Relaxed surfaces of Ni4B3 (Pnma)

Miller indices refer to the conventional cell with roughly a = 11.8 Å, b = 3.0 Å, c = 6.5 Å. A slab's termination, or an adsorbate's site, needn't be the most stable one. Unless it was free, the lattice is the bulk crystal's, which may come from another functional.

A (101) slab (24 B and 32 Ni atoms), relaxed in r2SCAN with the first 39 atoms held:
56
Lattice="2.9812 0 0 0 13.5078 0 0 0 24.855" pbc="T T F"
Ni 2.236 8.689 5.842
Ni 2.236 0.695 5.913
Ni 0.745 6.664 6.006
Ni 2.236 11.497 6.112
B 0.745 9.983 6.293
Ni 2.236 4.687 6.373
B 2.236 2.625 6.649
B 0.745 13.019 6.558
B 0.745 3.518 6.889
B 2.236 6.868 7.224
B 2.236 9.874 7.396
Ni 0.745 1.598 7.679
Ni 0.745 8.466 7.843
Ni 2.236 13.169 8.014
Ni 0.745 11.203 8.072
Ni 0.745 5.462 8.192
Ni 2.236 3.385 8.66
Ni 2.236 7.159 9.306
B 2.236 1.206 9.363
B 2.236 11.805 9.426
Ni 2.236 9.654 9.512
B 2.236 5.188 9.675
B 0.745 4.231 9.877
Ni 0.745 13.272 10.04
B 0.745 11.122 10.126
Ni 0.745 2.26 10.246
B 0.745 8.213 10.189
Ni 0.745 6.014 10.91
Ni 2.236 3.964 11.445
Ni 2.236 11.723 11.485
Ni 0.745 9.756 11.594
Ni 2.236 1.042 11.739
Ni 2.236 7.842 11.824
B 0.745 13.098 12.125
B 0.745 2.621 12.301
B 2.236 5.819 12.414
B 0.745 6.739 12.843
B 2.236 9.937 12.957
B 2.236 12.968 13.132
Ni 0.745 4.713 13.371
Ni 0.745 11.51 13.485
Ni 2.236 2.769 13.649
Ni 0.745 0.798 13.755
Ni 0.745 8.587 13.769
Ni 2.236 6.551 14.401
Ni 2.236 10.299 14.96
B 2.236 4.211 15.066
Ni 2.236 12.764 15.251
B 2.236 1.337 15.535
B 0.745 7.307 15.627
B 2.236 8.227 15.638
B 0.745 11.297 15.619
Ni 0.745 2.753 15.655
B 0.745 0.678 15.79
Ni 0.745 5.256 15.823
Ni 0.745 9.197 16.399

A (101) slab with N added as an adsorbate (48 B, 1 N and 64 Ni atoms), relaxed in r2SCAN with the first 78 atoms held:
113
Lattice="5.9625 0 0 0 13.5078 0 0 0 24.855" pbc="T T F"
Ni 2.236 8.689 5.842
Ni 5.217 8.689 5.842
Ni 2.236 0.695 5.913
Ni 5.217 0.695 5.913
Ni 0.745 6.664 6.006
Ni 3.727 6.664 6.006
Ni 2.236 11.497 6.112
Ni 5.217 11.497 6.112
B 0.745 9.983 6.293
B 3.727 9.983 6.293
Ni 2.236 4.687 6.373
Ni 5.217 4.687 6.373
B 2.236 2.625 6.649
B 5.217 2.625 6.649
B 0.745 13.019 6.558
B 3.727 13.019 6.558
B 0.745 3.518 6.889
B 3.727 3.518 6.889
B 2.236 6.868 7.224
B 5.217 6.868 7.224
B 2.236 9.874 7.396
B 5.217 9.874 7.396
Ni 0.745 1.598 7.679
Ni 3.727 1.598 7.679
Ni 0.745 8.466 7.843
Ni 3.727 8.466 7.843
Ni 2.236 13.169 8.014
Ni 5.217 13.169 8.014
Ni 0.745 11.203 8.072
Ni 3.727 11.203 8.072
Ni 0.745 5.462 8.192
Ni 3.727 5.462 8.192
Ni 2.236 3.385 8.66
Ni 5.217 3.385 8.66
Ni 2.236 7.159 9.306
Ni 5.217 7.159 9.306
B 2.236 1.206 9.363
B 5.217 1.206 9.363
B 2.236 11.805 9.426
B 5.217 11.805 9.426
Ni 2.236 9.654 9.512
Ni 5.217 9.654 9.512
B 2.236 5.188 9.675
B 5.217 5.188 9.675
B 0.745 4.231 9.877
B 3.727 4.231 9.877
Ni 0.745 13.272 10.04
Ni 3.727 13.272 10.04
B 0.745 11.122 10.126
B 3.727 11.122 10.126
Ni 0.745 2.26 10.246
Ni 3.727 2.26 10.246
B 0.745 8.213 10.189
B 3.727 8.213 10.189
Ni 0.745 6.014 10.91
Ni 3.727 6.014 10.91
Ni 2.236 3.964 11.445
Ni 5.217 3.964 11.445
Ni 2.236 11.723 11.485
Ni 5.217 11.723 11.485
Ni 0.745 9.756 11.594
Ni 3.727 9.756 11.594
Ni 2.236 1.042 11.739
Ni 5.217 1.042 11.739
Ni 2.236 7.842 11.824
Ni 5.217 7.842 11.824
B 0.745 13.098 12.125
B 3.727 13.098 12.125
B 0.745 2.621 12.301
B 3.727 2.621 12.301
B 2.236 5.819 12.414
B 5.217 5.819 12.414
B 0.745 6.739 12.843
B 3.727 6.739 12.843
B 2.236 9.937 12.957
B 5.217 9.937 12.957
B 2.236 12.968 13.132
B 5.217 12.968 13.132
Ni 0.745 4.717 13.368
Ni 3.727 4.708 13.374
Ni 0.745 11.523 13.445
Ni 3.727 11.456 13.48
Ni 3.727 0.843 13.737
Ni 2.216 2.778 13.66
Ni 5.237 2.778 13.66
Ni 0.745 0.79 13.804
Ni 0.745 8.58 13.764
Ni 3.726 8.614 13.772
Ni 2.237 6.545 14.404
Ni 5.216 6.545 14.404
Ni 2.135 10.339 14.983
Ni 5.318 10.339 14.983
B 2.256 4.255 15.054
B 5.197 4.255 15.054
Ni 2.426 12.83 15.234
Ni 5.027 12.83 15.234
B 2.224 1.411 15.347
B 5.23 1.411 15.347
Ni 3.727 2.814 15.641
B 0.746 7.302 15.635
B 3.726 7.33 15.613
B 2.224 8.232 15.631
B 5.228 8.23 15.633
B 3.727 11.192 15.599
Ni 0.745 2.666 15.731
B 3.727 0.803 15.789
Ni 0.745 5.228 15.829
Ni 3.726 5.291 15.851
B 0.745 0.516 15.962
B 0.745 11.342 16.07
Ni 3.727 9.234 16.345
Ni 0.745 9.18 16.448
N 0.746 12.691 16.466

A (101) slab with N added as an adsorbate (48 B, 1 N and 64 Ni atoms), relaxed in r2SCAN with the first 78 atoms held:
113
Lattice="5.9625 0 0 0 13.5078 0 0 0 24.855" pbc="T T F"
Ni 0.745 9.201 5.943
Ni 3.727 9.201 5.943
Ni 0.745 5.27 6.504
Ni 3.727 5.27 6.504
B 0.745 0.686 6.563
B 3.727 0.686 6.563
Ni 0.745 2.764 6.701
Ni 3.727 2.764 6.701
B 0.745 7.315 6.72
B 3.727 7.315 6.72
B 2.236 8.232 6.708
B 5.217 8.232 6.708
B 0.745 11.296 6.723
B 3.727 11.296 6.723
B 2.236 1.346 6.82
B 5.217 1.346 6.82
Ni 2.236 12.769 7.092
Ni 5.217 12.769 7.092
B 2.236 4.227 7.28
B 5.217 4.227 7.28
Ni 2.236 10.297 7.385
Ni 5.217 10.297 7.385
Ni 2.236 6.558 7.949
Ni 5.217 6.558 7.949
Ni 0.745 0.799 8.599
Ni 3.727 0.799 8.599
Ni 0.745 8.59 8.585
Ni 3.727 8.59 8.585
Ni 2.236 2.771 8.706
Ni 5.217 2.771 8.706
Ni 0.745 11.516 8.837
Ni 3.727 11.516 8.837
Ni 0.745 4.716 8.921
Ni 3.727 4.716 8.921
B 2.236 12.968 9.223
B 5.217 12.968 9.223
B 2.236 9.937 9.398
B 5.217 9.937 9.398
B 0.745 6.739 9.512
B 3.727 6.739 9.512
B 2.236 5.819 9.941
B 5.217 5.819 9.941
B 0.745 2.621 10.054
B 3.727 2.621 10.054
B 0.745 13.098 10.23
B 3.727 13.098 10.23
Ni 2.236 7.842 10.531
Ni 5.217 7.842 10.531
Ni 2.236 1.042 10.616
Ni 5.217 1.042 10.616
Ni 0.745 9.756 10.761
Ni 3.727 9.756 10.761
Ni 2.236 3.964 10.91
Ni 5.217 3.964 10.91
Ni 2.236 11.723 10.87
Ni 5.217 11.723 10.87
Ni 0.745 6.014 11.445
Ni 3.727 6.014 11.445
Ni 0.745 2.26 12.11
Ni 3.727 2.26 12.11
B 0.745 8.213 12.166
B 3.727 8.213 12.166
B 0.745 11.122 12.229
B 3.727 11.122 12.229
Ni 0.745 13.272 12.315
Ni 3.727 13.272 12.315
B 0.745 4.231 12.478
B 3.727 4.231 12.478
B 2.236 5.188 12.68
B 5.217 5.188 12.68
Ni 2.236 9.654 12.843
Ni 5.217 9.654 12.843
B 2.236 11.805 12.929
B 5.217 11.805 12.929
B 2.236 1.206 12.992
B 5.217 1.206 12.992
Ni 2.236 7.159 13.049
Ni 5.217 7.159 13.049
Ni 2.226 3.387 13.689
Ni 5.227 3.387 13.689
Ni 3.727 5.444 14.156
Ni 0.745 5.511 14.215
Ni 0.745 11.167 14.255
Ni 3.727 11.244 14.313
Ni 2.218 13.159 14.351
Ni 5.235 13.159 14.351
Ni 0.745 8.489 14.474
Ni 3.726 8.481 14.464
Ni 0.746 1.597 14.691
Ni 3.727 1.602 14.656
B 2.223 9.862 14.919
B 5.23 9.862 14.919
B 2.232 6.826 15.125
B 5.221 6.826 15.125
B 3.727 3.555 15.421
B 0.746 3.462 15.576
B 2.256 2.624 15.71
B 5.198 2.624 15.71
B 0.746 12.988 15.811
B 3.727 12.968 15.774
Ni 2.219 4.693 15.981
Ni 5.235 4.693 15.981
B 3.727 10.065 15.984
Ni 3.727 6.639 16.31
Ni 2.079 11.395 16.284
Ni 5.374 11.395 16.284
Ni 2.261 0.67 16.441
Ni 5.192 0.67 16.441
Ni 0.745 6.879 16.437
Ni 2.402 8.693 16.497
Ni 5.052 8.693 16.496
B 0.745 9.927 17.062
N 0.745 8.572 17.422

A (101) slab (48 B and 64 Ni atoms), relaxed in r2SCAN with the first 78 atoms held:
112
Lattice="5.9625 0 0 0 13.5078 0 0 0 24.855" pbc="T T F"
Ni 2.236 8.689 5.842
Ni 5.217 8.689 5.842
Ni 2.236 0.695 5.913
Ni 5.217 0.695 5.913
Ni 0.745 6.664 6.006
Ni 3.727 6.664 6.006
Ni 2.236 11.497 6.112
Ni 5.217 11.497 6.112
B 0.745 9.983 6.293
B 3.727 9.983 6.293
Ni 2.236 4.687 6.373
Ni 5.217 4.687 6.373
B 2.236 2.625 6.649
B 5.217 2.625 6.649
B 0.745 13.019 6.558
B 3.727 13.019 6.558
B 0.745 3.518 6.889
B 3.727 3.518 6.889
B 2.236 6.868 7.224
B 5.217 6.868 7.224
B 2.236 9.874 7.396
B 5.217 9.874 7.396
Ni 0.745 1.598 7.679
Ni 3.727 1.598 7.679
Ni 0.745 8.466 7.843
Ni 3.727 8.466 7.843
Ni 2.236 13.169 8.014
Ni 5.217 13.169 8.014
Ni 0.745 11.203 8.072
Ni 3.727 11.203 8.072
Ni 0.745 5.462 8.192
Ni 3.727 5.462 8.192
Ni 2.236 3.385 8.66
Ni 5.217 3.385 8.66
Ni 2.236 7.159 9.306
Ni 5.217 7.159 9.306
B 2.236 1.206 9.363
B 5.217 1.206 9.363
B 2.236 11.805 9.426
B 5.217 11.805 9.426
Ni 2.236 9.654 9.512
Ni 5.217 9.654 9.512
B 2.236 5.188 9.675
B 5.217 5.188 9.675
B 0.745 4.231 9.877
B 3.727 4.231 9.877
Ni 0.745 13.272 10.04
Ni 3.727 13.272 10.04
B 0.745 11.122 10.126
B 3.727 11.122 10.126
Ni 0.745 2.26 10.246
Ni 3.727 2.26 10.246
B 0.745 8.213 10.189
B 3.727 8.213 10.189
Ni 0.745 6.014 10.91
Ni 3.727 6.014 10.91
Ni 2.236 3.964 11.445
Ni 5.217 3.964 11.445
Ni 2.236 11.723 11.485
Ni 5.217 11.723 11.485
Ni 0.745 9.756 11.594
Ni 3.727 9.756 11.594
Ni 2.236 1.042 11.739
Ni 5.217 1.042 11.739
Ni 2.236 7.842 11.824
Ni 5.217 7.842 11.824
B 0.745 13.098 12.125
B 3.727 13.098 12.125
B 0.745 2.621 12.301
B 3.727 2.621 12.301
B 2.236 5.819 12.414
B 5.217 5.819 12.414
B 0.745 6.739 12.843
B 3.727 6.739 12.843
B 2.236 9.937 12.957
B 5.217 9.937 12.957
B 2.236 12.968 13.132
B 5.217 12.968 13.132
Ni 0.745 4.713 13.369
Ni 3.727 4.713 13.368
Ni 0.745 11.509 13.488
Ni 3.727 11.512 13.486
Ni 2.236 2.769 13.649
Ni 5.217 2.769 13.649
Ni 0.745 0.798 13.757
Ni 3.727 0.798 13.758
Ni 0.745 8.587 13.768
Ni 3.726 8.585 13.767
Ni 2.236 6.55 14.402
Ni 5.217 6.549 14.402
Ni 2.24 10.296 14.96
Ni 5.213 10.296 14.96
B 2.236 4.215 15.061
B 5.216 4.215 15.061
Ni 2.233 12.764 15.254
Ni 5.221 12.764 15.254
B 2.238 1.338 15.532
B 5.216 1.338 15.532
B 0.746 7.305 15.628
B 3.726 7.305 15.63
B 2.236 8.227 15.638
B 5.217 8.225 15.64
B 0.745 11.284 15.623
B 3.727 11.3 15.62
Ni 0.745 2.747 15.656
Ni 3.727 2.747 15.659
B 0.745 0.671 15.793
B 3.727 0.664 15.793
Ni 0.745 5.251 15.825
Ni 3.726 5.252 15.827
Ni 0.745 9.199 16.396
Ni 3.727 9.193 16.4

A (101) slab with O added as an adsorbate (48 B, 64 Ni and 1 O atoms), relaxed in r2SCAN with the first 78 atoms held:
113
Lattice="5.9625 0 0 0 13.5078 0 0 0 24.855" pbc="T T F"
Ni 2.236 8.689 5.842
Ni 5.217 8.689 5.842
Ni 2.236 0.695 5.913
Ni 5.217 0.695 5.913
Ni 0.745 6.664 6.006
Ni 3.727 6.664 6.006
Ni 2.236 11.497 6.112
Ni 5.217 11.497 6.112
B 0.745 9.983 6.293
B 3.727 9.983 6.293
Ni 2.236 4.687 6.373
Ni 5.217 4.687 6.373
B 2.236 2.625 6.649
B 5.217 2.625 6.649
B 0.745 13.019 6.558
B 3.727 13.019 6.558
B 0.745 3.518 6.889
B 3.727 3.518 6.889
B 2.236 6.868 7.224
B 5.217 6.868 7.224
B 2.236 9.874 7.396
B 5.217 9.874 7.396
Ni 0.745 1.598 7.679
Ni 3.727 1.598 7.679
Ni 0.745 8.466 7.843
Ni 3.727 8.466 7.843
Ni 2.236 13.169 8.014
Ni 5.217 13.169 8.014
Ni 0.745 11.203 8.072
Ni 3.727 11.203 8.072
Ni 0.745 5.462 8.192
Ni 3.727 5.462 8.192
Ni 2.236 3.385 8.66
Ni 5.217 3.385 8.66
Ni 2.236 7.159 9.306
Ni 5.217 7.159 9.306
B 2.236 1.206 9.363
B 5.217 1.206 9.363
B 2.236 11.805 9.426
B 5.217 11.805 9.426
Ni 2.236 9.654 9.512
Ni 5.217 9.654 9.512
B 2.236 5.188 9.675
B 5.217 5.188 9.675
B 0.745 4.231 9.877
B 3.727 4.231 9.877
Ni 0.745 13.272 10.04
Ni 3.727 13.272 10.04
B 0.745 11.122 10.126
B 3.727 11.122 10.126
Ni 0.745 2.26 10.246
Ni 3.727 2.26 10.246
B 0.745 8.213 10.189
B 3.727 8.213 10.189
Ni 0.745 6.014 10.91
Ni 3.727 6.014 10.91
Ni 2.236 3.964 11.445
Ni 5.217 3.964 11.445
Ni 2.236 11.723 11.485
Ni 5.217 11.723 11.485
Ni 0.745 9.756 11.594
Ni 3.727 9.756 11.594
Ni 2.236 1.042 11.739
Ni 5.217 1.042 11.739
Ni 2.236 7.842 11.824
Ni 5.217 7.842 11.824
B 0.745 13.098 12.125
B 3.727 13.098 12.125
B 0.745 2.621 12.301
B 3.727 2.621 12.301
B 2.236 5.819 12.414
B 5.217 5.819 12.414
B 0.745 6.739 12.843
B 3.727 6.739 12.843
B 2.236 9.937 12.957
B 5.217 9.937 12.957
B 2.236 12.968 13.132
B 5.217 12.968 13.132
Ni 0.741 4.714 13.364
Ni 3.731 4.71 13.378
Ni 0.745 11.527 13.46
Ni 3.724 11.498 13.514
Ni 2.233 2.783 13.621
Ni 5.219 2.769 13.67
Ni 0.745 0.807 13.757
Ni 3.73 0.805 13.752
Ni 0.749 8.566 13.756
Ni 3.723 8.6 13.783
Ni 2.243 6.543 14.408
Ni 5.211 6.552 14.403
B 2.238 4.225 15.039
Ni 2.114 10.296 14.96
Ni 5.337 10.289 14.959
B 5.211 4.179 15.096
Ni 2.277 12.793 15.242
Ni 5.178 12.771 15.249
B 5.227 1.369 15.332
B 0.745 7.309 15.621
B 3.729 7.311 15.629
B 2.225 8.244 15.575
B 5.23 8.248 15.577
B 3.729 11.204 15.583
Ni 0.805 2.703 15.669
Ni 3.663 2.719 15.659
B 0.72 0.593 15.8
B 3.752 0.663 15.8
Ni 0.737 5.232 15.819
Ni 3.732 5.245 15.834
B 2.225 1.268 15.893
B 0.715 11.548 16.099
Ni 3.724 9.216 16.339
Ni 0.751 9.109 16.574
O 0.759 10.888 17.229

A (101) slab with O added as an adsorbate (48 B, 64 Ni and 1 O atoms), relaxed in r2SCAN with the first 78 atoms held:
113
Lattice="5.9625 0 0 0 13.5078 0 0 0 24.855" pbc="T T F"
Ni 0.745 9.201 5.943
Ni 3.727 9.201 5.943
Ni 0.745 5.27 6.504
Ni 3.727 5.27 6.504
B 0.745 0.686 6.563
B 3.727 0.686 6.563
Ni 0.745 2.764 6.701
Ni 3.727 2.764 6.701
B 0.745 7.315 6.72
B 3.727 7.315 6.72
B 2.236 8.232 6.708
B 5.217 8.232 6.708
B 0.745 11.296 6.723
B 3.727 11.296 6.723
B 2.236 1.346 6.82
B 5.217 1.346 6.82
Ni 2.236 12.769 7.092
Ni 5.217 12.769 7.092
B 2.236 4.227 7.28
B 5.217 4.227 7.28
Ni 2.236 10.297 7.385
Ni 5.217 10.297 7.385
Ni 2.236 6.558 7.949
Ni 5.217 6.558 7.949
Ni 0.745 0.799 8.599
Ni 3.727 0.799 8.599
Ni 0.745 8.59 8.585
Ni 3.727 8.59 8.585
Ni 2.236 2.771 8.706
Ni 5.217 2.771 8.706
Ni 0.745 11.516 8.837
Ni 3.727 11.516 8.837
Ni 0.745 4.716 8.921
Ni 3.727 4.716 8.921
B 2.236 12.968 9.223
B 5.217 12.968 9.223
B 2.236 9.937 9.398
B 5.217 9.937 9.398
B 0.745 6.739 9.512
B 3.727 6.739 9.512
B 2.236 5.819 9.941
B 5.217 5.819 9.941
B 0.745 2.621 10.054
B 3.727 2.621 10.054
B 0.745 13.098 10.23
B 3.727 13.098 10.23
Ni 2.236 7.842 10.531
Ni 5.217 7.842 10.531
Ni 2.236 1.042 10.616
Ni 5.217 1.042 10.616
Ni 0.745 9.756 10.761
Ni 3.727 9.756 10.761
Ni 2.236 3.964 10.91
Ni 5.217 3.964 10.91
Ni 2.236 11.723 10.87
Ni 5.217 11.723 10.87
Ni 0.745 6.014 11.445
Ni 3.727 6.014 11.445
Ni 0.745 2.26 12.11
Ni 3.727 2.26 12.11
B 0.745 8.213 12.166
B 3.727 8.213 12.166
B 0.745 11.122 12.229
B 3.727 11.122 12.229
Ni 0.745 13.272 12.315
Ni 3.727 13.272 12.315
B 0.745 4.231 12.478
B 3.727 4.231 12.478
B 2.236 5.188 12.68
B 5.217 5.188 12.68
Ni 2.236 9.654 12.843
Ni 5.217 9.654 12.843
B 2.236 11.805 12.929
B 5.217 11.805 12.929
B 2.236 1.206 12.992
B 5.217 1.206 12.992
Ni 2.236 7.159 13.049
Ni 5.217 7.159 13.049
Ni 5.217 3.387 13.656
Ni 2.236 3.37 13.755
Ni 0.757 5.46 14.16
Ni 3.715 5.46 14.16
Ni 0.752 11.189 14.278
Ni 3.72 11.189 14.278
Ni 5.217 13.141 14.343
Ni 2.236 13.166 14.376
Ni 0.741 8.454 14.517
Ni 3.731 8.454 14.517
Ni 0.736 1.573 14.588
Ni 3.735 1.573 14.588
B 2.236 9.859 14.952
B 5.217 9.871 14.957
B 2.236 6.838 15.133
B 5.217 6.855 15.124
B 0.756 3.516 15.338
B 3.716 3.516 15.338
B 5.217 2.61 15.628
B 0.746 13.03 15.776
B 3.726 13.03 15.776
Ni 5.217 4.664 15.949
Ni 2.236 4.629 15.983
B 0.747 9.976 16.061
B 3.725 9.976 16.061
Ni 2.236 11.459 16.241
Ni 5.217 11.495 16.231
Ni 5.217 0.705 16.418
Ni 0.736 6.658 16.354
Ni 3.735 6.658 16.354
Ni 2.236 8.662 16.504
Ni 5.217 8.694 16.52
Ni 2.236 0.578 16.567
B 2.236 3.156 17.085
O 2.236 2.092 17.754

A (101) slab with O added as an adsorbate (48 B, 64 Ni and 1 O atoms), relaxed in r2SCAN with the first 78 atoms held:
113
Lattice="5.9625 0 0 0 13.5078 0 0 0 24.855" pbc="T T F"
Ni 2.236 8.689 5.842
Ni 5.217 8.689 5.842
Ni 2.236 0.695 5.913
Ni 5.217 0.695 5.913
Ni 0.745 6.664 6.006
Ni 3.727 6.664 6.006
Ni 2.236 11.497 6.112
Ni 5.217 11.497 6.112
B 0.745 9.983 6.293
B 3.727 9.983 6.293
Ni 2.236 4.687 6.373
Ni 5.217 4.687 6.373
B 2.236 2.625 6.649
B 5.217 2.625 6.649
B 0.745 13.019 6.558
B 3.727 13.019 6.558
B 0.745 3.518 6.889
B 3.727 3.518 6.889
B 2.236 6.868 7.224
B 5.217 6.868 7.224
B 2.236 9.874 7.396
B 5.217 9.874 7.396
Ni 0.745 1.598 7.679
Ni 3.727 1.598 7.679
Ni 0.745 8.466 7.843
Ni 3.727 8.466 7.843
Ni 2.236 13.169 8.014
Ni 5.217 13.169 8.014
Ni 0.745 11.203 8.072
Ni 3.727 11.203 8.072
Ni 0.745 5.462 8.192
Ni 3.727 5.462 8.192
Ni 2.236 3.385 8.66
Ni 5.217 3.385 8.66
Ni 2.236 7.159 9.306
Ni 5.217 7.159 9.306
B 2.236 1.206 9.363
B 5.217 1.206 9.363
B 2.236 11.805 9.426
B 5.217 11.805 9.426
Ni 2.236 9.654 9.512
Ni 5.217 9.654 9.512
B 2.236 5.188 9.675
B 5.217 5.188 9.675
B 0.745 4.231 9.877
B 3.727 4.231 9.877
Ni 0.745 13.272 10.04
Ni 3.727 13.272 10.04
B 0.745 11.122 10.126
B 3.727 11.122 10.126
Ni 0.745 2.26 10.246
Ni 3.727 2.26 10.246
B 0.745 8.213 10.189
B 3.727 8.213 10.189
Ni 0.745 6.014 10.91
Ni 3.727 6.014 10.91
Ni 2.236 3.964 11.445
Ni 5.217 3.964 11.445
Ni 2.236 11.723 11.485
Ni 5.217 11.723 11.485
Ni 0.745 9.756 11.594
Ni 3.727 9.756 11.594
Ni 2.236 1.042 11.739
Ni 5.217 1.042 11.739
Ni 2.236 7.842 11.824
Ni 5.217 7.842 11.824
B 0.745 13.098 12.125
B 3.727 13.098 12.125
B 0.745 2.621 12.301
B 3.727 2.621 12.301
B 2.236 5.819 12.414
B 5.217 5.819 12.414
B 0.745 6.739 12.843
B 3.727 6.739 12.843
B 2.236 9.937 12.957
B 5.217 9.937 12.957
B 2.236 12.968 13.132
B 5.217 12.968 13.132
Ni 0.746 4.725 13.363
Ni 3.727 4.7 13.37
Ni 3.733 11.418 13.467
Ni 0.749 11.542 13.478
Ni 3.709 0.886 13.701
Ni 2.192 2.776 13.67
Ni 5.261 2.771 13.665
Ni 0.743 0.751 13.836
Ni 0.741 8.579 13.765
Ni 3.734 8.613 13.772
Ni 2.241 6.544 14.402
Ni 5.219 6.539 14.406
B 5.207 4.244 15.05
Ni 2.131 10.33 14.997
Ni 5.345 10.356 15.018
B 2.258 4.234 15.064
Ni 4.975 12.82 15.139
Ni 2.464 12.813 15.161
B 2.201 1.385 15.367
B 5.261 1.344 15.481
Ni 3.748 2.787 15.637
B 0.755 7.29 15.639
B 3.728 7.326 15.607
B 2.23 8.235 15.619
B 3.732 11.189 15.578
Ni 0.739 2.672 15.74
B 5.235 8.201 15.663
B 3.72 0.781 15.763
Ni 0.754 5.222 15.829
Ni 3.728 5.276 15.842
B 0.745 0.413 15.908
B 0.766 11.4 15.991
Ni 3.736 9.228 16.335
Ni 0.752 9.154 16.456
O 0.901 12.638 16.657

A (101) slab with O added as an adsorbate (48 B, 64 Ni and 1 O atoms), relaxed in r2SCAN with the first 78 atoms held:
113
Lattice="5.9625 0 0 0 13.5078 0 0 0 24.855" pbc="T T F"
Ni 0.745 9.201 5.943
Ni 3.727 9.201 5.943
Ni 0.745 5.27 6.504
Ni 3.727 5.27 6.504
B 0.745 0.686 6.563
B 3.727 0.686 6.563
Ni 0.745 2.764 6.701
Ni 3.727 2.764 6.701
B 0.745 7.315 6.72
B 3.727 7.315 6.72
B 2.236 8.232 6.708
B 5.217 8.232 6.708
B 0.745 11.296 6.723
B 3.727 11.296 6.723
B 2.236 1.346 6.82
B 5.217 1.346 6.82
Ni 2.236 12.769 7.092
Ni 5.217 12.769 7.092
B 2.236 4.227 7.28
B 5.217 4.227 7.28
Ni 2.236 10.297 7.385
Ni 5.217 10.297 7.385
Ni 2.236 6.558 7.949
Ni 5.217 6.558 7.949
Ni 0.745 0.799 8.599
Ni 3.727 0.799 8.599
Ni 0.745 8.59 8.585
Ni 3.727 8.59 8.585
Ni 2.236 2.771 8.706
Ni 5.217 2.771 8.706
Ni 0.745 11.516 8.837
Ni 3.727 11.516 8.837
Ni 0.745 4.716 8.921
Ni 3.727 4.716 8.921
B 2.236 12.968 9.223
B 5.217 12.968 9.223
B 2.236 9.937 9.398
B 5.217 9.937 9.398
B 0.745 6.739 9.512
B 3.727 6.739 9.512
B 2.236 5.819 9.941
B 5.217 5.819 9.941
B 0.745 2.621 10.054
B 3.727 2.621 10.054
B 0.745 13.098 10.23
B 3.727 13.098 10.23
Ni 2.236 7.842 10.531
Ni 5.217 7.842 10.531
Ni 2.236 1.042 10.616
Ni 5.217 1.042 10.616
Ni 0.745 9.756 10.761
Ni 3.727 9.756 10.761
Ni 2.236 3.964 10.91
Ni 5.217 3.964 10.91
Ni 2.236 11.723 10.87
Ni 5.217 11.723 10.87
Ni 0.745 6.014 11.445
Ni 3.727 6.014 11.445
Ni 0.745 2.26 12.11
Ni 3.727 2.26 12.11
B 0.745 8.213 12.166
B 3.727 8.213 12.166
B 0.745 11.122 12.229
B 3.727 11.122 12.229
Ni 0.745 13.272 12.315
Ni 3.727 13.272 12.315
B 0.745 4.231 12.478
B 3.727 4.231 12.478
B 2.236 5.188 12.68
B 5.217 5.188 12.68
Ni 2.236 9.654 12.843
Ni 5.217 9.654 12.843
B 2.236 11.805 12.929
B 5.217 11.805 12.929
B 2.236 1.206 12.992
B 5.217 1.206 12.992
Ni 2.236 7.159 13.049
Ni 5.217 7.159 13.049
Ni 2.232 3.389 13.692
Ni 5.221 3.389 13.692
Ni 0.745 5.462 14.178
Ni 3.727 5.465 14.166
Ni 0.745 11.209 14.311
Ni 3.727 11.192 14.3
Ni 2.257 13.164 14.339
Ni 5.196 13.164 14.339
Ni 0.745 8.509 14.481
Ni 3.727 8.462 14.527
Ni 0.745 1.598 14.67
Ni 3.727 1.61 14.661
B 2.214 9.883 14.94
B 5.239 9.883 14.94
B 2.229 6.852 15.109
B 5.224 6.852 15.109
B 0.745 3.532 15.464
B 3.727 3.503 15.468
B 2.23 2.627 15.704
B 5.223 2.627 15.704
B 0.745 13.046 15.698
B 3.727 12.983 15.826
Ni 2.252 4.69 15.987
Ni 5.201 4.69 15.987
B 3.727 9.941 16.028
Ni 0.745 6.661 16.338
Ni 3.727 6.705 16.33
Ni 2.306 11.51 16.292
Ni 5.147 11.51 16.292
Ni 2.233 0.69 16.428
Ni 5.22 0.69 16.428
Ni 2.157 8.724 16.504
Ni 5.296 8.724 16.504
B 0.745 9.905 17.314
O 0.745 11.108 17.759
